Relaxed crystal structures

BaTa8O12 (R-3), relaxed in r2SCAN:
{"group": "R-3", "cell": {"a": 7.957, "c": 14.461}, "sites": [["Ba", "3b", 0, 0, 0.5], ["Ta", "18f", 0.2148, 0.0276, 0.0765], ["Ta", "6c", 0, 0, 0.2542], ["O", "18f", 0.1689, 0.4321, 0.0011], ["O", "18f", 0.201, 0.2426, 0.1723]]}

TaO2 (Fm-3m), relaxed in r2SCAN:
{"group": "Fm-3m", "cell": {"a": 4.981}, "sites": [["Ta", "4a", 0, 0, 0], ["O", "8c", 0.25, 0.25, 0.25]]}

TaO2 (Pca21), relaxed in r2SCAN:
{"group": "Pca2_1", "cell": {"a": 5.106, "b": 4.933, "c": 4.993}, "sites": [["Ta", "4a", 0.0499, 0.229, 0], ["O", "4a", 0.1313, 0.4311, 0.348], ["O", "4a", 0.2464, 0.9434, 0.2525]]}

TaO2 (Pca21), no spin, relaxed in r2SCAN:
{"group": "Pca2_1", "cell": {"a": 5.08, "b": 4.925, "c": 4.98}, "sites": [["Ta", "4a", 0.0503, 0.2281, 0], ["O", "4a", 0.1257, 0.4335, 0.3428], ["O", "4a", 0.2492, 0.9396, 0.2634]]}

Ta2O3N (Pn-3m), relaxed in r2SCAN:
{"group": "Pn-3m", "origin": 2, "cell": {"a": 4.963}, "sites": [["Ta", "4b", 0, 0, 0], ["N", "2a", 0.25, 0.25, 0.25], ["O", "6d", 0.25, 0.75, 0.75]]}

Ta2O3N (Pn-3m), relaxed in PBEsol:
{"group": "Pn-3m", "origin": 2, "cell": {"a": 4.946}, "sites": [["Ta", "4b", 0, 0, 0], ["N", "2a", 0.25, 0.25, 0.25], ["O", "6d", 0.25, 0.75, 0.75]]}

MgTa7O12 (R3), relaxed in PBEsol:
{"group": "R3", "cell": {"a": 8.003, "c": 14.265}, "sites": [["Ta", "9b", 0.2217, 0.031, 0.078], ["Ta", "9b", 0.7867, 0.9818, 0.921], ["Ta", "3a", 0, 0, 0.2786], ["Mg", "3a", 0, 0, 0.7251], ["O", "9b", 0.168, 0.4279, 0.0067], ["O", "9b", 0.839, 0.5863, 1.0016], ["O", "9b", 0.1765, 0.2068, 0.1776], ["O", "9b", 0.8119, 0.7868, 0.8302]]}

Ta5S8 (P63/mmc), relaxed in r2SCAN:
{"group": "P6_3/mmc", "cell": {"a": 6.633, "c": 12.581}, "sites": [["Ta", "2a", 0, 0, 0], ["Ta", "2b", 0, 0, 0.25], ["Ta", "6h", 0.5052, 0.0104, 0.25], ["S", "4f", "2/3", "1/3", 0.1233], ["S", "12k", 0.1671, 0.3342, 0.1247]]}
